Relaxed structures from a DFT study of these cases:
- C on O's site with added F near the interface of amorphous SiO2 on amorphous InGaZnO4 (model 2)
- C on O's site near the interface of amorphous SiO2 on amorphous InGaZnO4 (model 2)

They can include metastable forms and reference structures, such as a clean host or a free molecule. Learned potentials proposed many of the starting structures, and made any amorphous part.

A periodic cell (CGa20In20O149Si35Zn20, charge +3, net moment 1 μB), relaxed in r2SCAN:
245
Lattice="11 0 0 0 11 0 0 0 26.7144" pbc="T T T"
In 8.366 5.774 0.017
O 3.534 9.041 0.119
Zn 9.019 1.153 0.185
O 6.994 1.448 0.18
Zn 10.78 3.511 0.495
O 7.238 3.94 0.522
O 6.68 6.885 0.723
Zn 5.859 0.134 0.886
O 6.759 9.455 0.873
O 9.716 10.543 0.964
Zn 2.67 7.561 1.149
Ga 2.546 10.48 1.054
O 9.711 7.827 1.22
Zn 2.437 2.499 1.647
O 3.899 6.243 1.697
O 4.218 0.032 1.772
O 9.638 2.442 1.841
O 1.46 9.114 1.781
O 1.098 4.058 1.9
O 9.079 5.338 2.02
O 1.612 0.819 2.108
Zn 10.718 6.566 2.185
In 8.461 9.218 2.214
Zn 10.569 0.646 2.395
In 7.9 3.453 2.529
In 5.673 6.684 2.565
O 3.503 3.261 3.015
In 2.801 5.189 3.121
O 1.376 6.761 3.098
O 6.64 2.042 3.383
O 7.386 7.678 3.407
Ga 4.571 10.251 3.438
In 10.991 3.438 3.524
O 8.952 10.778 3.529
O 6.76 5.088 3.608
Ga 1.639 8.569 3.585
Ga 8.453 6.045 3.693
O 3.536 8.733 3.716
O 6.364 10.199 3.773
Zn 4.852 2.393 4.017
Zn 1.943 0.765 4.132
O 0.224 1.589 4.301
O 9.222 4.101 4.333
O 9.905 6.964 4.291
Ga 7.386 0.669 4.383
O 4.453 6.236 4.444
O 3.847 0.624 4.462
O 0.957 9.965 4.6
O 1.551 4.553 4.976
Zn 10.117 0.043 5.117
Zn 6.912 8.691 5.118
Ga 5.815 5.173 5.315
Ga 3.729 7.702 5.447
O 8.654 1.288 5.636
In 0.278 6.22 5.575
O 1.779 7.734 5.609
O 4.648 3.669 5.654
O 5.037 8.995 5.969
Ga 2.814 3.641 6.069
O 6.186 0.971 6.198
O 6.724 6.774 6.176
O 8.338 9.497 6.202
In 9.1 3.196 6.303
O 2.515 1.844 6.442
O 7.192 4.269 6.362
In 4.316 0.094 6.468
Ga 1.149 9.465 6.452
O 9.797 5.282 6.888
O 0.019 10.956 6.884
O 3.913 6.716 7.09
Zn 7.837 0.333 7.249
Zn 6.171 2.738 7.156
Ga 7.952 5.834 7.221
O 2.723 9.936 7.272
Ga 0.936 1.438 7.375
O 10.842 2.907 7.476
Zn 5.558 7.724 7.493
O 0.007 8.46 7.642
Ga 9.15 8.813 7.665
O 2.537 4.211 7.834
O 7.995 2.252 8.101
Zn 0.268 4.555 8.273
Ga 2.908 5.974 8.392
O 8.72 7.178 8.431
O 4.48 0.716 8.562
Zn 3.272 2.532 8.738
O 5.321 3.211 8.837
O 1.081 6.18 8.844
O 8.329 10.054 8.836
O 6.972 5.477 8.901
O 5.434 8.773 9.026
O 1.674 1.319 9.088
In 3.633 9.879 9.174
Ga 0.787 7.973 9.266
Ga 8.524 2.702 9.769
Ga 5.529 4.744 9.82
O 4.067 5.883 9.841
O 2.579 8.12 9.762
Ga 8.392 6.055 9.917
Zn 9.649 10.702 10.094
O 9.919 1.576 10.182
In 5.291 1.549 10.33
O 9.21 4.417 10.309
In 6.905 9.112 10.369
Ga 0.703 1.925 10.486
O 10.989 9.216 10.514
O 3.699 2.853 10.717
O 0.966 3.716 10.878
O 7.263 2.228 11.095
O 3.362 10.68 11.085
Ga 3.705 7.195 11.193
O 8.057 7.339 11.18
O 5.917 10.795 11.305
O 10.679 6.728 11.383
Ga 2.661 3.98 11.642
O 6.082 4.929 11.587
O 8.465 10.035 11.604
In 1.54 10.046 11.765
Zn 10.342 4.17 11.937
O 5.374 7.996 11.851
O 0.795 1.007 12.077
O 2.998 5.735 12.27
C 0.144 6.098 12.307
In 9.549 8.509 12.369
O 2.792 8.332 12.45
In 7.36 0.566 12.611
Zn 6.919 3.536 12.619
In 6.756 6.531 12.758
In 4.383 9.814 12.754
O 2.614 3.403 13.386
Zn 1.599 7.098 13.375
O 0.329 8.935 13.44
O 8.197 4.754 13.489
O 6.087 2.117 13.592
O 10.347 3.353 13.698
O 8.359 7.537 13.83
O 2.351 10.594 13.825
O 8.917 0.75 13.86
In 1.054 1.995 13.877
O 5.685 10.685 14.107
In 3.498 5.027 14.293
O 5.308 6.217 14.333
Si 9.184 4.071 14.63
Si 1.126 9.882 14.581
Si 5.563 1.163 14.817
O 0.109 0.075 15.015
Si 9.464 0.036 15.165
O 2.222 6.509 15.152
O 4.061 1.531 15.264
O 8.976 9.511 15.277
Si 8.235 8.099 15.372
O 8.264 3.064 15.484
O 4.079 8.251 15.581
O 1.609 2.546 15.718
O 9.875 5.056 15.733
Si 5.332 7.221 15.651
O 6.644 8.129 15.656
O 1.507 8.945 15.818
O 6.529 1.253 16.111
Si 2.6 7.795 16.122
Si 3.113 2.449 16.193
O 3.891 3.989 16.173
O 9.111 0.788 16.528
O 8.906 7.26 16.537
Si 7.946 1.901 16.564
O 5.136 6.212 16.891
Si 9.426 5.838 17.105
Si 4.66 4.77 17.454
O 3.117 1.978 17.708
O 2.66 7.552 17.684
O 5.916 3.916 17.908
O 8.235 5.079 17.877
O 7.977 2.452 18.065
O 10.588 6.152 18.168
O 0.706 0.798 18.406
Si 7.406 3.871 18.561
O 3.606 4.911 18.633
Si 1.958 1.792 18.822
O 9.825 9.784 19.236
O 1.34 3.218 19.255
Si 2.595 7.949 19.265
O 3.004 9.485 19.509
Si 10.812 0.056 19.562
Si 10.855 6.567 19.731
O 1.117 7.567 19.758
O 2.832 1.115 20.002
O 3.626 7.053 20.103
O 7.412 3.917 20.158
Si 3.773 5.456 20.169
O 9.886 1.141 20.351
O 9.663 7.434 20.413
O 0.121 5.183 20.541
Si 9.248 8.994 20.584
O 0.92 10.501 20.618
Si 2.516 10.633 20.558
Si 1.228 4.001 20.67
O 5.245 5.202 20.687
O 7.654 9.046 20.931
O 2.645 4.709 21.035
Si 6.487 4.467 21.375
Si 9.345 0.589 21.787
O 0.942 2.864 21.781
O 9.773 9.976 21.823
O 7.723 0.537 21.88
O 3.122 10.531 22.021
O 7.296 5.537 22.233
Si 7.182 10.009 22.181
O 5.894 3.251 22.253
O 5.589 9.879 22.258
O 9.995 1.504 22.947
Si 4.375 10.622 23.007
Si 0.419 2.25 23.168
O 4.883 1.101 23.394
O 9.579 4.97 23.366
O 8.833 7.403 23.355
Si 8.237 5.894 23.487
Si 5.318 2.628 23.603
O 7.76 9.707 23.68
O 1.356 1.201 24.005
O 3.962 3.368 24.167
O 0.436 3.461 24.231
O 0.911 5.997 24.251
Si 8.827 8.682 24.344
O 3.886 9.919 24.371
Si 10.744 4.886 24.452
O 6.461 2.806 24.757
O 3.17 7.343 24.798
O 10.25 9.243 24.797
O 7.512 5.635 24.881
Si 3.988 8.642 25.331
Si 2.021 6.348 25.369
O 5.559 8.273 25.415
Si 1.195 1.236 25.622
Si 3.456 3.511 25.687
O 8.14 8.171 25.764
O 2.725 4.937 25.901
O 10.207 4.915 26.011
O 10.78 1.802 26.191
O 2.383 2.325 26.229
O 1.507 10.772 26.24
Si 6.356 2.897 26.367
Si 6.713 8.222 26.51
O 1.263 7.108 26.595
O 4.744 3.164 26.67
In 10.962 9.038 26.7

A periodic cell (CGa20In20O149Si35Zn20, charge +4), relaxed in r2SCAN:
245
Lattice="11 0 0 0 11 0 0 0 26.7144" pbc="T T T"
O 4.647 3.139 0.039
Zn 8.851 1.3 0.143
O 1.17 6.896 0.118
O 3.598 8.936 0.113
O 6.878 1.424 0.318
In 10.755 9.021 0.31
Zn 10.815 3.444 0.552
O 7.168 3.906 0.651
O 6.561 9.495 0.7
O 6.569 6.878 0.823
Ga 2.605 10.294 0.899
O 9.455 10.612 0.875
Zn 5.714 0.172 1.179
Zn 2.738 7.554 1.197
O 3.863 0.407 1.536
Zn 2.913 2.122 1.595
Zn 0.062 6.078 1.628
O 3.869 6.166 1.728
O 1.411 9.127 1.763
O 9.625 2.5 1.899
O 1.023 4.283 1.906
O 9.142 5.549 1.891
O 9.633 8.084 2.005
In 8.104 9.595 2.21
Zn 10.393 0.624 2.254
O 1.218 1.273 2.434
In 5.576 6.802 2.683
In 8.178 3.791 2.764
O 3.522 3.175 3.047
In 2.786 5.105 3.071
O 1.133 6.723 3.24
Ga 8.664 6.866 3.189
O 3.615 8.695 3.221
O 6.346 10.733 3.175
O 7.188 8.07 3.436
In 0.395 3.018 3.495
O 6.837 2.439 3.574
O 6.996 5.411 3.583
Ga 1.71 8.514 3.609
O 9.018 10.93 3.562
Ga 4.728 10.055 3.772
Zn 4.983 2.447 3.988
Zn 2.025 0.653 4.139
O 3.936 0.618 4.413
Ga 7.502 0.924 4.37
O 9.903 4.138 4.365
O 4.55 6.256 4.545
O 1.036 9.958 4.566
O 1.902 4.535 4.938
O 9.391 6.92 4.919
Zn 10.244 0.046 5.145
O 0.701 1.746 5.127
In 0.262 5.922 5.087
Ga 6.134 5.294 5.28
Zn 7.067 8.666 5.373
O 1.999 7.8 5.519
O 5.09 9.18 5.452
O 8.889 1.436 5.557
Ga 3.884 7.68 5.595
O 5.016 3.763 5.755
O 6.369 0.982 6.054
Ga 3.151 3.782 6.093
O 6.777 6.892 6.209
O 7.625 4.492 6.31
O 8.476 9.627 6.3
In 9.456 3.252 6.361
In 4.443 0.328 6.484
Ga 8.57 6.177 6.511
Ga 1.342 9.429 6.471
O 2.955 1.997 6.629
O 10.276 5.276 6.869
O 0.16 10.868 6.894
Ga 1.103 1.467 7.037
Zn 6.443 2.917 7.097
Zn 8.056 0.413 7.186
O 2.976 9.977 7.197
O 4.037 6.994 7.313
Ga 9.426 8.967 7.739
O 0.05 2.839 7.814
O 2.715 4.35 7.806
O 0.235 8.489 7.76
O 8.167 2.226 7.926
Zn 5.857 7.362 7.924
O 8.75 7.217 8.135
Zn 0.468 4.66 8.352
Ga 2.972 6.073 8.436
O 4.677 0.877 8.606
Zn 3.263 2.421 8.654
O 5.731 9.056 8.832
O 1.746 1.168 8.89
O 8.718 10.182 8.968
O 6.138 3.251 9.113
O 1.234 6.26 9.083
In 3.852 9.978 9.135
O 6.442 6.006 9.163
Ga 0.947 8.029 9.401
Ga 8.02 2.886 9.637
Ga 8.188 6.207 9.616
Ga 0.531 2.111 9.849
O 2.756 8.33 9.858
Ga 5.393 4.705 10.013
O 8.862 4.564 10.076
O 3.824 5.783 10.06
O 9.682 2.062 10.26
In 7.165 9.273 10.271
Zn 9.693 0.132 10.419
O 3.877 3.197 10.405
In 5.268 1.555 10.537
O 0.893 3.838 10.542
O 0.148 8.986 10.784
O 8.171 7.441 11.023
O 3.587 10.916 11.098
O 7.246 2.215 11.29
Ga 2.583 4.279 11.286
Ga 3.656 7.301 11.278
O 6.123 10.771 11.377
O 0.622 1.067 11.495
Zn 9.984 3.731 11.464
O 8.629 10.141 11.694
In 1.68 10.266 11.67
O 5.868 4.897 11.779
O 5.383 7.939 11.803
O 10.539 6.051 12.136
O 2.689 5.992 12.304
In 9.64 8.476 12.289
O 2.883 8.655 12.551
In 6.779 6.511 12.697
In 4.671 9.793 12.655
In 7.509 0.603 12.793
Zn 6.746 3.531 12.773
O 2.554 3.457 12.962
C 0.134 5.893 13.097
In 0.942 2.041 13.413
O 10.235 3.442 13.395
O 8.05 4.778 13.53
Zn 1.767 7.377 13.531
O 5.953 2.015 13.591
O 8.36 7.549 13.71
O 0.235 8.651 13.673
O 1.523 10.959 13.704
O 9.196 0.6 13.962
In 3.351 4.934 14.187
O 5.738 10.613 14.206
O 5.21 6.028 14.253
Si 9.115 4.01 14.517
Si 0.884 9.828 14.669
Si 5.442 1.098 14.848
O 3.873 1.337 15.142
O 8.249 2.86 15.245
O 2.351 6.535 15.195
O 1.478 2.579 15.292
Si 8.254 7.949 15.308
O 8.356 9.53 15.322
Si 9.292 10.837 15.383
O 1.996 9.101 15.546
Si 5.342 6.906 15.634
O 4.338 8.17 15.644
O 9.802 4.862 15.724
O 10.817 10.431 15.674
O 6.814 7.447 15.773
Si 2.874 2.307 15.98
O 3.738 3.788 16.073
Si 2.811 7.84 16.108
O 6.33 1.402 16.163
O 9.294 7.264 16.312
Si 7.832 1.933 16.519
O 8.828 0.692 16.641
O 4.872 5.984 16.853
Si 9.397 5.8 17.025
Si 4.475 4.53 17.396
O 2.72 1.808 17.471
O 8.007 5.274 17.702
O 2.61 7.658 17.663
O 8.043 2.668 17.919
O 5.81 3.807 17.863
O 10.455 5.963 18.221
O 0.49 0.645 18.446
Si 7.316 3.996 18.452
O 3.461 4.635 18.615
Si 1.755 1.646 18.746
O 1.175 3.066 19.245
Si 2.531 7.838 19.274
O 9.744 9.626 19.39
O 1.052 7.4 19.726
O 2.959 9.333 19.675
Si 10.701 10.924 19.67
O 2.761 0.995 19.833
Si 10.776 6.415 19.763
O 3.558 6.847 20.005
O 7.356 3.992 20.058
Si 3.657 5.252 20.125
O 9.767 0.995 20.471
O 9.631 7.284 20.526
O 0.02 5.034 20.586
Si 2.477 10.588 20.576
Si 1.113 3.84 20.666
O 5.101 4.989 20.716
Si 9.21 8.835 20.742
O 0.879 10.46 20.704
O 2.528 4.546 21.021
O 7.627 8.864 21.143
Si 6.446 4.41 21.343
O 0.859 2.7 21.788
Si 9.29 0.445 21.923
O 9.753 9.838 21.971
O 3.164 10.662 22.014
O 7.676 0.373 22.071
O 7.238 5.549 22.149
O 6.009 3.194 22.334
O 5.564 9.739 22.437
Si 7.16 9.844 22.374
O 9.935 1.394 23.061
Si 4.361 10.6 23.063
Si 0.358 2.158 23.206
O 9.431 4.816 23.417
O 4.94 1.042 23.5
Si 8.128 5.804 23.461
O 8.846 7.27 23.475
Si 5.366 2.584 23.671
O 7.764 9.549 23.879
O 1.299 1.131 24.071
O 3.976 3.312 24.203
O 0.397 3.418 24.223
O 0.729 5.969 24.381
O 3.784 9.837 24.379
Si 10.613 4.789 24.487
Si 8.834 8.507 24.508
O 7.29 5.557 24.798
O 6.436 2.78 24.892
O 2.971 7.301 24.902
O 10.259 8.989 25.054
O 5.503 8.072 25.343
Si 3.953 8.533 25.284
Si 1.879 6.25 25.467
Si 1.113 1.215 25.677
Si 3.402 3.45 25.696
O 2.641 4.859 25.902
O 8.117 7.96 25.927
O 10.064 4.805 26.049
O 10.689 1.796 26.211
O 2.325 2.274 26.253
O 1.355 10.777 26.38
Si 6.277 2.864 26.503
Si 6.599 8.15 26.517
In 8.123 5.62 26.639

A periodic cell (CGa20In20O149Si35Zn20, charge +4), relaxed in r2SCAN:
245
Lattice="11 0 0 0 11 0 0 0 26.7144" pbc="T T T"
O 4.646 3.144 0.038
Zn 8.849 1.308 0.144
O 1.172 6.901 0.116
O 3.598 8.941 0.111
O 6.874 1.427 0.318
In 10.753 9.028 0.305
Zn 10.816 3.445 0.55
O 7.167 3.91 0.651
O 6.558 9.497 0.698
O 6.572 6.88 0.817
Ga 2.603 10.299 0.894
O 9.453 10.617 0.872
Zn 5.711 0.174 1.177
Zn 2.739 7.561 1.197
O 3.86 0.411 1.535
Zn 2.909 2.127 1.592
Zn 0.063 6.077 1.622
O 3.869 6.169 1.722
O 1.407 9.134 1.758
O 9.62 2.503 1.891
O 1.024 4.285 1.903
O 9.141 5.553 1.89
O 9.635 8.091 2.002
In 8.101 9.598 2.205
Zn 10.389 0.63 2.252
O 1.215 1.278 2.433
In 5.581 6.792 2.676
In 8.18 3.792 2.766
O 3.518 3.179 3.045
In 2.787 5.111 3.07
O 1.13 6.726 3.235
Ga 8.671 6.873 3.184
O 3.602 8.696 3.226
O 6.339 10.73 3.175
O 7.188 8.066 3.427
In 0.398 3.025 3.497
O 6.832 2.438 3.569
O 6.988 5.404 3.582
Ga 1.699 8.519 3.603
O 9.012 10.934 3.556
Ga 4.72 10.055 3.77
Zn 4.978 2.449 3.984
Zn 2.017 0.654 4.138
O 3.928 0.619 4.411
Ga 7.495 0.923 4.365
O 9.895 4.135 4.361
O 4.542 6.254 4.537
O 1.026 9.959 4.565
O 1.896 4.536 4.934
O 9.39 6.918 4.916
Zn 10.234 0.045 5.144
O 0.692 1.747 5.126
In 0.267 5.935 5.093
Ga 6.126 5.29 5.277
Zn 7.057 8.66 5.363
O 5.082 9.177 5.448
O 1.984 7.796 5.519
O 8.879 1.433 5.557
Ga 3.873 7.679 5.586
O 5.009 3.762 5.754
O 6.36 0.982 6.053
Ga 3.144 3.785 6.092
O 6.771 6.886 6.203
O 7.621 4.486 6.308
O 8.472 9.621 6.279
In 9.457 3.248 6.357
In 4.434 0.33 6.48
Ga 8.565 6.169 6.503
Ga 1.331 9.432 6.469
O 2.946 2 6.628
O 10.273 5.276 6.864
O 0.151 10.871 6.894
Ga 1.095 1.47 7.038
Zn 6.442 2.913 7.096
Zn 8.041 0.405 7.179
O 2.966 9.979 7.191
O 4.029 6.988 7.303
Ga 9.409 8.954 7.723
O 0.046 2.843 7.809
O 2.708 4.354 7.805
O 0.221 8.492 7.756
O 8.165 2.217 7.928
Zn 5.848 7.359 7.916
O 8.742 7.208 8.128
Zn 0.46 4.662 8.357
Ga 2.963 6.079 8.435
O 4.672 0.883 8.6
Zn 3.257 2.426 8.651
O 5.71 9.052 8.826
O 1.743 1.168 8.889
O 8.674 10.165 8.942
O 6.139 3.255 9.113
O 1.224 6.27 9.079
In 3.838 9.987 9.131
O 6.437 6.011 9.165
Ga 0.94 8.041 9.398
Ga 8.023 2.886 9.634
Ga 8.186 6.203 9.614
O 2.751 8.332 9.849
Ga 0.546 2.113 9.869
Ga 5.389 4.708 10.011
O 8.867 4.559 10.072
O 3.818 5.787 10.058
O 9.693 2.047 10.258
In 7.132 9.254 10.278
Zn 9.639 0.128 10.358
O 3.876 3.204 10.4
In 5.267 1.562 10.53
O 0.894 3.855 10.534
O 0.143 9.018 10.772
O 8.172 7.439 11.02
O 3.583 10.923 11.093
O 7.252 2.219 11.286
Ga 2.586 4.295 11.282
Ga 3.654 7.314 11.271
O 6.117 10.779 11.373
O 0.675 1.122 11.52
Zn 9.99 3.732 11.464
O 8.617 10.145 11.672
In 1.672 10.29 11.676
O 5.868 4.904 11.777
O 5.386 7.954 11.791
O 10.538 6.068 12.125
O 2.689 6.009 12.302
In 9.639 8.492 12.282
O 2.88 8.668 12.544
In 6.781 6.519 12.696
In 4.663 9.807 12.654
In 7.509 0.607 12.786
Zn 6.752 3.539 12.769
O 2.571 3.476 12.96
C 0.132 5.91 13.087
In 0.964 2.063 13.423
O 10.241 3.455 13.394
O 8.055 4.792 13.524
Zn 1.768 7.388 13.529
O 5.957 2.023 13.585
O 8.354 7.572 13.707
O 0.235 8.663 13.665
O 1.525 10.969 13.714
O 9.19 0.594 13.957
In 3.359 4.95 14.186
O 5.736 10.622 14.204
O 5.215 6.046 14.251
Si 9.119 4.023 14.513
Si 0.881 9.835 14.67
Si 5.445 1.109 14.844
O 3.877 1.352 15.138
O 8.251 2.871 15.235
O 2.354 6.545 15.193
O 1.487 2.604 15.299
Si 8.253 7.961 15.309
O 8.344 9.542 15.339
Si 9.287 10.843 15.384
O 1.99 9.105 15.547
Si 5.343 6.921 15.635
O 4.338 8.184 15.644
O 9.805 4.87 15.723
O 10.811 10.431 15.675
O 6.817 7.452 15.779
Si 2.883 2.322 15.983
O 3.748 3.801 16.074
Si 2.812 7.849 16.108
O 6.334 1.414 16.158
O 9.3 7.274 16.303
Si 7.835 1.949 16.513
O 8.834 0.71 16.638
O 4.87 5.999 16.853
Si 9.402 5.813 17.022
Si 4.48 4.545 17.397
O 2.729 1.817 17.471
O 8.015 5.29 17.705
O 2.613 7.665 17.664
O 8.048 2.685 17.912
O 5.816 3.824 17.863
O 10.464 5.977 18.216
O 0.497 0.654 18.442
Si 7.322 4.011 18.451
O 3.464 4.645 18.615
Si 1.762 1.655 18.744
O 1.181 3.075 19.242
Si 2.537 7.847 19.275
O 9.749 9.635 19.384
O 1.058 7.408 19.729
O 2.963 9.342 19.674
Si 10.705 10.933 19.666
O 2.766 1.004 19.833
Si 10.78 6.425 19.76
O 3.565 6.857 20.005
O 7.36 4.001 20.057
Si 3.66 5.261 20.125
O 9.77 1.003 20.465
O 9.634 7.293 20.521
O 0.02 5.042 20.581
Si 2.48 10.597 20.575
Si 1.115 3.849 20.662
O 5.102 4.993 20.716
Si 9.212 8.844 20.736
O 0.882 10.469 20.701
O 2.528 4.559 21.02
O 7.63 8.873 21.136
Si 6.449 4.416 21.343
O 0.861 2.708 21.784
Si 9.291 0.454 21.917
O 9.755 9.846 21.965
O 3.165 10.669 22.014
O 7.677 0.381 22.065
O 7.239 5.557 22.148
O 6.014 3.2 22.334
O 5.566 9.746 22.433
Si 7.162 9.852 22.368
O 9.935 1.403 23.055
Si 4.364 10.606 23.061
Si 0.359 2.166 23.201
O 9.432 4.822 23.415
O 4.944 1.047 23.498
Si 8.13 5.811 23.459
O 8.848 7.277 23.471
Si 5.369 2.59 23.67
O 7.766 9.556 23.873
O 1.299 1.138 24.066
O 3.978 3.317 24.2
O 0.398 3.425 24.22
O 0.729 5.976 24.38
O 3.787 9.843 24.377
Si 10.614 4.795 24.486
Si 8.835 8.514 24.504
O 7.291 5.565 24.796
O 6.438 2.786 24.892
O 2.971 7.308 24.899
O 10.261 8.996 25.049
O 5.503 8.076 25.34
Si 3.954 8.539 25.282
Si 1.88 6.256 25.465
Si 1.113 1.221 25.672
Si 3.402 3.455 25.693
O 2.642 4.864 25.898
O 8.118 7.968 25.923
O 10.066 4.81 26.048
O 10.688 1.801 26.206
O 2.325 2.278 26.249
O 1.354 10.782 26.374
Si 6.276 2.867 26.503
Si 6.6 8.154 26.512
In 8.124 5.621 26.637

A periodic cell (CGa20In20O149Si35Zn20, charge +4), relaxed in r2SCAN:
245
Lattice="11 0 0 0 11 0 0 0 26.7144" pbc="T T T"
O 4.766 3.107 0.046
In 8.413 5.844 0.116
O 1.33 6.957 0.069
O 3.542 9.143 0.066
Zn 8.988 1.151 0.216
O 7.022 1.482 0.251
Zn 10.7 3.449 0.574
O 7.242 4.009 0.619
O 6.694 6.95 0.716
Zn 5.863 0.172 0.938
O 6.785 9.504 0.882
O 9.735 10.543 0.964
Ga 2.524 10.556 1.045
Zn 2.813 7.694 1.173
O 9.784 7.758 1.167
Zn 0.047 6.326 1.641
Zn 2.337 2.608 1.691
O 4.192 0.079 1.773
O 3.946 6.314 1.751
O 1.487 9.146 1.754
O 9.588 2.448 1.891
O 0.988 4.199 1.942
O 1.567 0.883 2.093
O 9.168 5.385 2.161
In 8.527 9.198 2.17
Zn 10.536 0.72 2.412
In 7.921 3.527 2.625
In 5.773 6.688 2.572
O 3.356 3.354 3.105
O 1.241 6.786 3.134
In 2.781 5.341 3.201
O 6.579 2.103 3.361
O 7.531 7.698 3.415
Ga 4.531 10.268 3.425
O 8.927 10.809 3.488
Ga 1.579 8.565 3.568
In 0.062 3.596 3.709
O 6.81 5.153 3.658
O 3.493 8.758 3.706
O 6.326 10.229 3.752
Ga 8.639 6.107 3.853
Zn 4.779 2.43 3.99
Zn 1.92 0.781 4.098
Ga 7.354 0.716 4.324
O 0.251 1.678 4.342
O 3.814 0.646 4.446
O 4.425 6.285 4.44
O 9.254 4.178 4.489
O 0.903 9.986 4.563
Zn 10.082 0.113 5.067
O 1.502 4.695 5.134
Zn 6.918 8.726 5.059
O 9.636 6.882 5.179
Ga 5.737 5.172 5.265
O 8.633 1.398 5.543
Ga 3.725 7.75 5.453
O 4.59 3.69 5.644
O 1.82 7.81 5.633
O 5.016 9.047 5.957
Ga 2.778 3.691 6.089
In 0.34 6.361 6.135
O 6.618 6.83 6.128
O 8.266 9.594 6.144
O 6.15 1.027 6.171
O 7.062 4.25 6.344
In 4.301 0.105 6.444
O 2.524 1.879 6.423
In 9.048 3.265 6.403
Ga 1.123 9.503 6.421
O 10.975 10.976 6.837
Zn 7.84 0.426 7.13
O 3.998 6.696 7.105
Zn 6.106 2.725 7.204
Ga 7.648 5.805 7.195
Ga 0.892 1.484 7.251
O 2.689 9.95 7.276
O 10.916 3.054 7.355
Zn 5.558 7.825 7.484
O 10.954 8.433 7.607
Ga 9.138 8.912 7.561
O 9.374 5.372 7.702
O 2.654 4.183 7.914
O 8.019 2.295 8.047
O 1.093 6.231 8.295
Ga 2.989 6.013 8.412
O 4.495 0.673 8.535
Zn 3.332 2.411 8.617
Zn 0.601 4.337 8.594
O 8.534 10.371 8.681
O 8.356 7.712 8.766
O 1.639 1.303 8.945
O 5.438 3.135 8.998
O 6.918 5.623 8.97
O 5.401 8.791 9.067
In 3.564 9.839 9.156
Ga 0.786 7.934 9.283
Ga 8.756 5.887 9.472
Ga 8.57 2.567 9.726
O 2.682 7.84 9.668
Ga 5.636 4.708 9.896
In 7.2 9.207 9.92
Zn 9.994 10.667 9.941
O 3.892 5.535 10.076
O 10.04 1.582 10.216
O 9.16 4.24 10.33
O 0.517 9.514 10.303
In 5.162 1.433 10.426
Ga 0.863 2.016 10.383
O 10.481 6.849 10.447
O 3.441 2.653 10.611
O 0.981 3.915 10.622
O 7.336 2.105 11.063
O 3.565 10.765 11.056
Ga 3.667 7.181 11.236
O 6.141 10.655 11.205
Ga 2.804 4.24 11.319
O 8.522 6.676 11.327
C 9.709 7.171 11.425
O 8.689 9.881 11.365
O 6.023 4.786 11.713
Zn 10.29 3.942 11.807
O 5.428 7.733 11.818
In 1.708 10.295 11.891
O 0.925 1.222 12.012
O 2.612 6.011 12.316
In 7.645 0.464 12.405
O 2.936 8.601 12.428
In 4.761 9.672 12.53
Zn 6.997 3.394 12.602
In 6.718 6.351 12.885
In 9.514 8.774 12.933
O 2.955 3.564 13.028
O 6.291 1.812 13.431
Zn 1.765 7.453 13.441
O 10.504 3.354 13.593
O 0.505 9.056 13.59
In 1.496 2.191 13.733
O 8.175 4.516 13.691
O 2.067 0.075 14.034
O 8.21 7.416 13.965
O 8.725 10.554 13.95
O 5.453 10.557 14.21
In 3.284 5.077 14.367
O 5.2 6.264 14.433
Si 5.503 1.094 14.685
Si 9.315 3.841 14.675
Si 1.063 10.1 14.813
O 4.043 1.756 14.976
O 2.131 6.668 15.197
O 1.965 3.327 15.392
O 10.84 10.978 15.379
O 8.649 2.57 15.457
Si 9.31 10.462 15.481
Si 8.145 7.734 15.589
Si 5.291 7.288 15.742
O 4.057 8.319 15.675
O 10.012 4.784 15.811
O 6.615 8.194 15.783
O 9.292 8.864 15.774
O 6.323 1.424 16.036
O 1.623 9.156 15.967
Si 3.288 2.689 16.068
O 4.24 4.053 16.21
Si 2.589 7.896 16.226
O 8.53 0.222 16.612
Si 7.829 1.671 16.559
O 8.417 6.554 16.613
O 5.158 6.354 17.039
Si 9.544 5.535 17.202
O 2.905 1.906 17.374
Si 4.916 4.84 17.517
O 2.636 7.54 17.761
O 6.3 4.17 17.887
O 7.863 2.179 18.07
O 10.657 6.324 18.068
O 8.851 4.547 18.247
O 0.649 0.783 18.326
Si 1.933 1.758 18.66
Si 7.603 3.642 18.695
O 3.832 4.735 18.677
O 1.375 3.175 19.185
O 9.895 9.758 19.232
Si 2.663 7.895 19.355
Si 10.846 0.053 19.554
O 3.113 9.409 19.643
O 2.94 1.071 19.71
Si 10.902 6.579 19.691
O 1.185 7.538 19.866
O 3.719 6.941 20.087
Si 3.863 5.346 20.198
O 9.91 1.139 20.328
O 7.409 3.641 20.276
O 0.134 5.139 20.413
O 9.7 7.418 20.391
Si 2.618 10.698 20.501
Si 1.239 3.962 20.604
Si 9.295 8.98 20.577
O 1.017 10.589 20.584
O 5.295 5.082 20.815
O 7.702 9.039 20.919
O 2.655 4.651 20.991
Si 6.512 4.281 21.473
O 7.753 0.531 21.841
Si 9.374 0.587 21.768
O 0.938 2.86 21.752
O 9.837 9.981 21.795
O 3.251 10.868 21.949
O 5.618 9.88 22.232
Si 7.213 10.009 22.157
O 5.879 3.071 22.328
O 7.339 5.335 22.333
O 10.007 1.513 22.93
Si 4.419 10.62 23.01
Si 0.431 2.26 23.156
O 8.752 7.388 23.329
O 9.64 5.005 23.443
Si 8.254 5.855 23.549
O 5.024 0.962 23.688
Si 5.37 2.533 23.736
O 7.817 9.735 23.651
O 1.35 1.205 24.011
O 3.982 3.256 24.244
O 0.457 3.453 24.246
O 3.753 9.74 24.182
Si 8.841 8.667 24.316
O 0.967 5.975 24.381
Si 10.786 4.877 24.534
O 10.302 9.147 24.755
O 6.51 2.875 24.852
O 7.579 5.648 24.976
O 3.223 7.25 24.961
Si 3.988 8.636 25.308
O 5.579 8.37 25.399
Si 2.082 6.25 25.509
Si 1.166 1.242 25.625
Si 3.488 3.42 25.761
O 8.153 8.238 25.76
O 2.774 4.842 26.002
O 10.247 4.912 26.104
O 10.75 1.799 26.204
O 1.465 10.768 26.23
O 2.373 2.277 26.286
Si 6.393 2.937 26.463
Si 6.727 8.29 26.498
In 10.964 9.083 26.684
